Relaxed structures from a DFT study of gaseous TiH2; name: titanium dihydride

They can include metastable forms and fragments. An ion may have rearranged or come apart. Learned potentials proposed many of the starting structures.

The neutral form of TiH2 (2 H and 1 Ti atoms, triplet), relaxed in ωB97X-D3(BJ):
3
pbc="F F F"
Ti -0.148 -0.435 0.285
H 1.55 0.059 0.383
H -1.401 0.376 -0.669

The cation of TiH2 (2 H and 1 Ti atoms, charge +1, quartet), relaxed in ωB97X-D3(BJ):
3
pbc="F F F"
Ti -0.288 -1.132 0.758
H 0.511 0.547 -0.266
H -0.223 0.585 -0.491

The anion of TiH2 (2 H and 1 Ti atoms, charge -1, quartet), relaxed in ωB97X-D3(BJ):
3
pbc="F F F"
Ti -0.585 0.278 -0.086
H 0.979 1.302 0.039
H -0.394 -1.58 0.048
